Relaxed structures from a DFT study of Pb on Si's site at the 30° Shockley partial in Si (Fd-3m)

They can include metastable forms and reference structures, such as a clean host or a free molecule. Learned potentials proposed many of the starting structures, and made any amorphous part.

The defect in the dipole's cell (PbSi575), relaxed in r2SCAN:
576
Lattice="20.5541 -18.8822 0.9265 19.5229 18.8822 -0.7957 0 0 15.3992" pbc="T T T"
Si 11.993 9.029 -0.317
Si 27.565 9.828 -0.266
Si 16.5 5.886 -0.15
Si 25.381 6.671 -0.174
Si 25.362 9.02 -0.184
Si 14.236 9.801 -0.198
Si 14.266 12.165 -0.175
Si 16.55 3.531 -0.084
Si 23.223 3.529 -0.069
Si 23.171 5.882 -0.123
Si 18.726 6.666 -0.122
Si 18.708 9.022 -0.138
Si 20.931 9.805 -0.134
Si 20.941 12.162 -0.107
Si 16.506 12.949 -0.115
Si 23.16 12.949 -0.133
Si 23.197 15.305 -0.068
Si 21.016 2.739 -0.044
Si 16.57 15.308 -0.042
Si 18.812 16.104 -0.016
Si 12.379 -0.411 0.14
Si 18.909 -0.399 0.082
Si 14.549 0.389 0.067
Si 21.112 0.385 0.064
Si 12.422 -2.778 0.265
Si 25.745 -2.754 0.26
Si 28.082 -6.666 0.407
Si 10.288 -6.035 0.434
Si 10.284 -3.726 0.435
Si 30.32 -5.845 0.51
Si 30.32 -3.457 0.455
Si 8.047 -6.723 0.554
Si 5.88 -2.771 0.669
Si 32.596 -2.723 0.822
Si 5.957 -0.39 0.846
Si 3.794 0.41 0.938
Si 39.58 -0.412 1.072
Si 37.398 0.396 1.128
Si 4.067 2.765 1.161
Si 6.335 3.531 1.243
Si 32.821 -0.379 1.265
Si 6.378 5.895 1.319
Si 33.119 3.606 1.429
Si 33.134 5.947 1.477
Si 8.627 6.648 1.519
Si 28.687 6.747 1.626
Si 28.681 9.078 1.64
Si 10.877 9.838 1.581
Si 9.188 -0.624 1.714
Si 10.95 2.695 1.68
Si 30.907 2.883 1.659
Si 13.136 5.879 1.681
Si 26.5 5.902 1.743
Si 15.36 9.024 1.739
Si 13.173 3.516 1.762
Si 26.54 3.547 1.797
Si 19.842 5.88 1.812
Si 15.369 6.664 1.76
Si 22.058 6.663 1.802
Si 22.038 9.016 1.788
Si 17.592 9.806 1.784
Si 24.253 9.8 1.75
Si 24.255 12.148 1.774
Si 17.612 12.165 1.812
Si 19.841 12.951 1.828
Si 17.677 2.742 1.864
Si 24.342 2.745 1.859
Si 19.894 3.525 1.87
Si 19.896 15.307 1.9
Si 22.12 16.106 1.883
Si 15.592 -0.4 2.042
Si 22.249 -0.403 1.989
Si 28.822 -0.381 1.962
Si 11.246 0.369 2.036
Si 17.796 0.39 2.004
Si 24.446 0.39 1.96
Si 17.973 -16.115 2.093
Si 20.197 -15.318 2.077
Si 20.243 -12.961 2.15
Si 20.171 -3.538 2.116
Si 15.723 -2.753 2.129
Si 22.387 -2.756 2.123
Si 15.823 -12.158 2.202
Si 22.472 -12.178 2.167
Si 15.821 -9.809 2.229
Si 22.486 -9.819 2.197
Si 18.037 -9.027 2.192
Si 24.718 -9.041 2.245
Si 18.012 -6.674 2.18
Si 24.705 -6.679 2.225
Si 13.569 -5.904 2.243
Si 20.229 -5.892 2.171
Si 13.525 -3.551 2.192
Si 26.896 -3.529 2.225
Si 11.386 -9.06 2.35
Si 26.937 -5.892 2.304
Si 9.171 -2.883 2.326
Si 29.121 -2.708 2.309
Si 30.887 0.617 2.251
Si 29.201 -9.853 2.404
Si 11.374 -6.723 2.372
Si 31.451 -6.662 2.467
Si 6.942 -5.953 2.498
Si 6.962 -3.615 2.544
Si 33.701 -5.908 2.66
Si 33.746 -3.542 2.731
Si 7.261 0.368 2.695
Si 36.017 -2.776 2.812
Si 2.735 -0.408 2.86
Si 0.549 0.398 2.911
Si 36.299 -0.42 3.029
Si 34.131 0.381 3.112
Si 7.48 2.708 3.15
Si 34.202 2.762 3.303
Si 32.027 6.716 3.422
Si 9.749 3.434 3.537
Si 29.79 3.721 3.549
Si 9.754 5.825 3.478
Si 29.785 6.032 3.546
Si 11.994 9.029 3.534
Si 11.989 6.648 3.579
Si 14.233 9.811 3.649
Si 27.574 9.827 3.589
Si 14.316 2.736 3.729
Si 27.651 2.771 3.72
Si 16.495 5.88 3.701
Si 23.178 5.883 3.726
Si 18.721 6.663 3.729
Si 25.387 6.678 3.676
Si 18.708 9.02 3.711
Si 25.365 9.028 3.667
Si 20.932 9.806 3.716
Si 14.256 12.18 3.672
Si 20.948 12.163 3.742
Si 16.499 12.951 3.738
Si 23.17 12.95 3.716
Si 21.02 2.742 3.805
Si 16.542 3.524 3.768
Si 23.228 3.53 3.781
Si 16.554 15.311 3.811
Si 23.221 15.308 3.778
Si 18.795 16.105 3.835
Si 18.942 -0.398 3.923
Si 25.517 -0.399 3.92
Si 14.435 0.387 3.949
Si 21.141 0.388 3.906
Si 27.692 0.402 3.856
Si 21.283 -16.115 3.994
Si 16.887 -15.316 4.041
Si 23.524 -15.32 4.02
Si 19.05 -2.751 4.029
Si 12.224 -0.428 4.047
Si 16.918 -12.959 4.108
Si 23.578 -12.961 4.095
Si 19.138 -12.173 4.083
Si 19.145 -9.816 4.114
Si 21.368 -9.034 4.119
Si 21.348 -6.677 4.105
Si 16.9 -5.893 4.106
Si 23.573 -5.898 4.134
Si 16.844 -3.541 4.054
Si 23.52 -3.542 4.069
Si 12.414 -2.773 4.123
Si 25.74 -2.746 4.112
Si 25.82 -12.186 4.161
Si 12.508 -9.834 4.243
Si 25.844 -9.819 4.184
Si 14.712 -9.029 4.163
Si 14.691 -6.68 4.156
Si 28.084 -9.039 4.301
Si 28.092 -6.659 4.255
Si 10.243 -5.911 4.293
Si 10.224 -3.551 4.3
Si 30.344 -3.453 4.293
Si 8.042 -6.713 4.409
Si 30.331 -5.841 4.352
Si 5.922 -2.789 4.512
Si 6.143 -0.428 4.635
Si 32.632 -2.736 4.654
Si 3.939 0.393 4.742
Si 30.937 0.614 4.716
Si 39.508 -0.409 4.948
Si 32.993 -0.404 5.01
Si 37.317 0.394 5.007
Si 4.088 2.757 5.001
Si 6.35 3.522 5.076
Si 6.388 5.89 5.16
Si 33.136 3.611 5.251
Si 33.14 5.949 5.322
Si 30.933 2.868 5.375
Si 8.633 6.648 5.364
Si 10.876 9.843 5.431
Si 10.922 2.682 5.546
Si 13.127 5.869 5.535
Si 28.69 6.734 5.503
Si 28.683 9.069 5.503
Si 13.158 3.502 5.617
Si 26.538 3.548 5.644
Si 26.497 5.901 5.596
Si 15.362 6.657 5.609
Si 22.059 6.664 5.65
Si 15.358 9.019 5.583
Si 22.036 9.016 5.637
Si 17.591 9.802 5.632
Si 24.251 9.798 5.602
Si 24.25 12.146 5.63
Si 28.988 -0.355 5.703
Si 17.681 2.744 5.711
Si 24.34 2.746 5.713
Si 19.896 3.528 5.718
Si 19.843 5.881 5.66
Si 17.614 12.162 5.657
Si 19.844 12.95 5.674
Si 19.901 15.308 5.739
Si 22.129 16.107 5.721
Si 15.624 -0.401 5.848
Si 17.818 0.392 5.827
Si 24.428 0.391 5.834
Si 20.188 -15.318 5.932
Si 22.234 -0.403 5.857
Si 17.961 -16.118 5.95
Si 20.238 -12.961 6.002
Si 15.827 -12.156 6.047
Si 22.467 -12.173 6.019
Si 22.487 -9.813 6.047
Si 18.037 -9.026 6.043
Si 18.011 -6.674 6.034
Si 20.228 -5.892 6.023
Si 13.531 -3.556 6.041
Si 20.17 -3.538 5.967
Si 15.727 -2.755 5.97
Si 22.385 -2.755 5.974
Si 11.089 0.35 5.987
Si 15.822 -9.807 6.078
Si 24.721 -9.033 6.096
Si 24.714 -6.669 6.073
Si 13.574 -5.908 6.085
Si 26.949 -5.877 6.15
Si 26.917 -3.509 6.069
Si 29.155 -2.689 6.14
Si 11.386 -9.067 6.173
Si 11.377 -6.73 6.171
Si 29.203 -9.851 6.252
Si 31.448 -6.657 6.318
Si 9.144 -2.871 6.306
Si 6.933 -5.951 6.356
Si 6.944 -3.616 6.426
Si 33.696 -5.903 6.516
Si 33.739 -3.536 6.595
Si 36.003 -2.769 6.671
Si 2.792 -0.405 6.65
Si 0.603 0.398 6.711
Si 7.096 0.396 6.651
Si 36.183 -0.406 6.916
Si 9.144 -0.62 6.963
Si 33.982 0.415 7.01
Si 7.451 2.726 7.021
Si 34.167 2.779 7.158
Si 9.746 5.831 7.332
Si 32.029 6.717 7.269
Si 9.734 3.444 7.393
Si 29.843 3.567 7.37
Si 29.823 5.923 7.379
Si 11.984 6.651 7.43
Si 11.993 9.03 7.383
Si 27.563 9.833 7.432
Si 25.381 6.67 7.527
Si 25.362 9.019 7.517
Si 14.236 9.803 7.495
Si 14.265 12.167 7.512
Si 27.827 0.416 7.634
Si 14.33 2.737 7.576
Si 27.659 2.765 7.56
Si 16.549 3.532 7.617
Si 23.225 3.53 7.631
Si 16.5 5.887 7.55
Si 23.171 5.882 7.577
Si 18.725 6.667 7.579
Si 18.707 9.023 7.562
Si 20.931 9.806 7.567
Si 20.94 12.162 7.594
Si 16.505 12.949 7.582
Si 23.159 12.949 7.569
Si 23.196 15.306 7.633
Si 25.617 -0.396 7.728
Si 21.016 2.74 7.656
Si 16.567 15.309 7.653
Si 18.81 16.105 7.678
Si 21.294 -16.115 7.836
Si 12.378 -0.41 7.841
Si 18.904 -0.4 7.781
Si 14.548 0.39 7.769
Si 21.106 0.385 7.761
Si 16.867 -15.318 7.894
Si 23.533 -15.322 7.86
Si 23.584 -12.963 7.938
Si 19.133 -12.174 7.935
Si 16.836 -3.538 7.905
Si 23.528 -3.536 7.915
Si 19.043 -2.752 7.88
Si 16.91 -12.96 7.96
Si 25.826 -12.192 8.005
Si 19.145 -9.817 7.963
Si 25.846 -9.822 8.031
Si 14.707 -9.033 8.013
Si 21.369 -9.033 7.969
Si 14.681 -6.684 8.008
Si 21.353 -6.675 7.953
Si 16.891 -5.892 7.957
Si 23.579 -5.894 7.982
Si 12.421 -2.778 7.966
Si 25.753 -2.745 7.954
Si 12.493 -9.819 8.093
Si 28.084 -9.039 8.149
Si 28.089 -6.658 8.105
Si 10.287 -6.034 8.134
Si 10.284 -3.726 8.136
Si 30.333 -3.445 8.147
Si 30.325 -5.836 8.205
Si 8.046 -6.72 8.254
Si 5.879 -2.769 8.371
Si 32.61 -2.73 8.521
Si 5.956 -0.389 8.548
Si 3.792 0.411 8.638
Si 39.577 -0.41 8.754
Si 37.394 0.398 8.797
Si 32.854 -0.388 8.93
Si 4.067 2.765 8.861
Si 6.335 3.532 8.942
Si 6.378 5.896 9.018
Si 33.119 3.607 9.124
Si 33.135 5.947 9.175
Si 8.627 6.649 9.218
Si 30.905 2.891 9.328
Si 28.694 6.734 9.3
Si 28.684 9.068 9.327
Si 10.875 9.842 9.281
Si 9.187 -0.624 9.417
Si 10.95 2.695 9.38
Si 13.136 5.88 9.381
Si 26.505 5.894 9.44
Si 15.358 9.028 9.437
Si 13.173 3.517 9.463
Si 26.552 3.538 9.496
Si 19.842 5.88 9.512
Si 15.368 6.667 9.459
Si 22.059 6.663 9.502
Si 22.038 9.016 9.488
Si 17.59 9.808 9.484
Si 24.253 9.799 9.451
Si 24.254 12.148 9.475
Si 17.609 12.167 9.512
Si 19.838 12.953 9.528
Si 28.826 -0.382 9.63
Si 24.457 0.389 9.633
Si 17.678 2.743 9.564
Si 24.349 2.744 9.555
Si 19.895 3.526 9.57
Si 19.891 15.31 9.598
Si 22.116 16.107 9.582
Si 15.593 -0.4 9.742
Si 22.257 -0.403 9.675
Si 11.246 0.369 9.737
Si 17.797 0.391 9.705
Si 17.968 -16.115 9.791
Si 20.193 -15.319 9.775
Si 20.242 -12.962 9.848
Si 20.173 -3.537 9.813
Si 15.723 -2.754 9.828
Si 22.389 -2.755 9.818
Si 30.901 0.611 9.771
Si 15.823 -12.157 9.901
Si 22.471 -12.178 9.866
Si 15.821 -9.808 9.927
Si 22.487 -9.819 9.896
Si 18.037 -9.026 9.891
Si 24.719 -9.039 9.944
Si 18.013 -6.674 9.879
Si 24.708 -6.678 9.923
Si 13.57 -5.905 9.941
Si 20.23 -5.891 9.869
Si 13.526 -3.552 9.892
Si 26.9 -3.524 9.92
Si 11.387 -9.063 10.046
Si 26.939 -5.888 10.002
Si 9.17 -2.883 10.027
Si 29.127 -2.704 10.001
Si 29.201 -9.851 10.103
Si 11.375 -6.726 10.069
Si 31.45 -6.657 10.166
Si 6.942 -5.953 10.199
Si 6.962 -3.615 10.245
Si 33.707 -5.923 10.353
Si 33.761 -3.565 10.422
Si 7.259 0.367 10.397
Si 36.023 -2.774 10.51
Si 2.724 -0.406 10.557
Si 0.535 0.399 10.607
Si 36.326 -0.417 10.706
Si 34.166 0.381 10.781
Si 7.479 2.708 10.85
Si 34.192 2.763 11.007
Si 32.029 6.716 11.121
Si 9.748 3.435 11.236
Si 29.787 3.73 11.231
Si 9.753 5.826 11.178
Si 29.781 6.038 11.229
Si 11.993 9.031 11.234
Si 11.988 6.65 11.279
Si 27.58 9.815 11.283
Si 14.317 2.737 11.429
Si 27.656 2.759 11.426
Si 16.495 5.882 11.4
Si 23.182 5.881 11.424
Si 18.721 6.664 11.428
Si 25.393 6.673 11.372
Si 18.707 9.022 11.411
Si 25.368 9.024 11.364
Si 14.233 9.811 11.351
Si 20.931 9.806 11.415
Si 14.256 12.178 11.375
Si 20.946 12.164 11.441
Si 16.497 12.953 11.439
Si 23.168 12.951 11.415
Si 27.673 0.384 11.538
Si 21.024 2.741 11.503
Si 16.543 3.525 11.468
Si 23.233 3.527 11.477
Si 16.552 15.313 11.515
Si 23.218 15.309 11.478
Si 18.792 16.106 11.537
Si 18.951 -0.397 11.62
Si 25.5 -0.405 11.601
Si 14.437 0.387 11.649
Si 21.153 0.388 11.6
Si 21.279 -16.116 11.692
Si 16.879 -15.316 11.742
Si 23.52 -15.321 11.719
Si 19.053 -2.75 11.728
Si 12.225 -0.428 11.747
Si 16.919 -12.958 11.807
Si 23.576 -12.962 11.794
Si 19.138 -12.173 11.782
Si 19.144 -9.816 11.812
Si 21.367 -9.036 11.817
Si 21.346 -6.679 11.803
Si 16.901 -5.891 11.805
Si 23.57 -5.902 11.832
Si 16.846 -3.539 11.752
Si 23.517 -3.546 11.766
Si 12.415 -2.774 11.822
Si 25.736 -2.753 11.807
Si 25.819 -12.187 11.86
Si 12.509 -9.834 11.941
Si 25.843 -9.82 11.883
Si 14.713 -9.027 11.862
Si 14.692 -6.679 11.854
Si 28.084 -9.04 12
Si 28.091 -6.66 11.954
Si 10.244 -5.915 11.991
Si 10.225 -3.554 11.999
Si 30.343 -3.438 11.995
Si 8.045 -6.722 12.106
Si 30.331 -5.832 12.054
Si 5.92 -2.79 12.212
Si 6.136 -0.429 12.335
Si 32.664 -2.79 12.357
Si 3.93 0.392 12.442
Pb 30.963 0.566 12.495
Si 33.253 -0.534 12.717
Si 39.5 -0.407 12.651
Si 37.307 0.393 12.712
Si 4.086 2.756 12.7
Si 6.348 3.521 12.776
Si 6.386 5.889 12.86
Si 33.158 3.654 12.961
Si 33.162 5.981 13.024
Si 30.93 3.068 13.127
Si 8.631 6.647 13.064
Si 10.874 9.842 13.131
Si 10.922 2.682 13.245
Si 13.127 5.869 13.234
Si 28.695 6.726 13.203
Si 28.686 9.062 13.202
Si 13.158 3.502 13.316
Si 26.537 3.547 13.342
Si 26.499 5.9 13.296
Si 15.362 6.659 13.309
Si 22.062 6.662 13.347
Si 15.357 9.021 13.285
Si 22.038 9.015 13.335
Si 17.59 9.803 13.332
Si 24.253 9.797 13.299
Si 24.25 12.145 13.328
Si 17.683 2.744 13.409
Si 24.34 2.743 13.413
Si 19.899 3.526 13.416
Si 19.845 5.88 13.358
Si 17.613 12.163 13.358
Si 19.843 12.951 13.374
Si 19.899 15.309 13.441
Si 22.127 16.107 13.421
Si 28.78 -0.456 13.473
Si 15.629 -0.401 13.546
Si 17.824 0.392 13.525
Si 24.436 0.389 13.534
Si 17.956 -16.119 13.65
Si 20.184 -15.321 13.631
Si 22.24 -0.403 13.557
Si 20.234 -12.964 13.701
Si 22.463 -12.179 13.719
Si 15.844 -12.133 13.747
Si 22.48 -9.822 13.747
Si 18.045 -9.017 13.743
Si 18.015 -6.667 13.733
Si 20.231 -5.889 13.722
Si 13.532 -3.556 13.74
Si 20.172 -3.536 13.666
Si 15.729 -2.754 13.67
Si 22.388 -2.755 13.673
Si 11.089 0.349 13.686
Si 15.831 -9.791 13.778
Si 24.712 -9.047 13.796
Si 24.698 -6.689 13.772
Si 13.575 -5.908 13.784
Si 26.885 -3.553 13.77
Si 11.388 -9.068 13.872
Si 11.378 -6.731 13.871
Si 26.928 -5.909 13.85
Si 29.112 -2.753 13.854
Si 29.201 -9.853 13.952
Si 31.445 -6.657 14.02
Si 9.144 -2.873 14.004
Si 6.936 -5.957 14.053
Si 6.944 -3.62 14.123
Si 33.697 -5.917 14.229
Si 33.745 -3.555 14.314
Si 7.094 0.396 14.349
Si 36.004 -2.769 14.379
Si 2.785 -0.405 14.353
Si 0.593 0.398 14.417
Si 36.202 -0.407 14.65
Si 9.143 -0.621 14.659
Si 7.45 2.726 14.72
Si 34.005 0.409 14.752
Si 34.167 2.78 14.861
Si 9.746 5.831 15.031
Si 32.031 6.724 14.973
Si 9.733 3.443 15.092
Si 29.823 3.605 15.125
Si 29.815 5.951 15.109
Si 11.984 6.649 15.129
Si 14.33 2.737 15.274
Si 27.647 2.77 15.264
Si 27.777 0.419 15.393
Si 21.292 -16.116 15.536
Si 25.584 -0.401 15.459
Si 16.868 -15.319 15.596
Si 23.532 -15.324 15.559
Si 23.581 -12.965 15.638
Si 19.134 -12.174 15.636
Si 16.838 -3.537 15.605
Si 23.521 -3.541 15.618
Si 19.045 -2.751 15.58
Si 16.912 -12.959 15.661
Si 25.824 -12.195 15.705
Si 19.145 -9.817 15.664
Si 25.843 -9.827 15.731
Si 14.708 -9.029 15.714
Si 21.368 -9.035 15.669
Si 14.682 -6.68 15.708
Si 21.35 -6.678 15.654
Si 16.892 -5.89 15.657
Si 23.575 -5.899 15.683
Si 12.494 -9.813 15.795
Si 28.082 -9.045 15.85
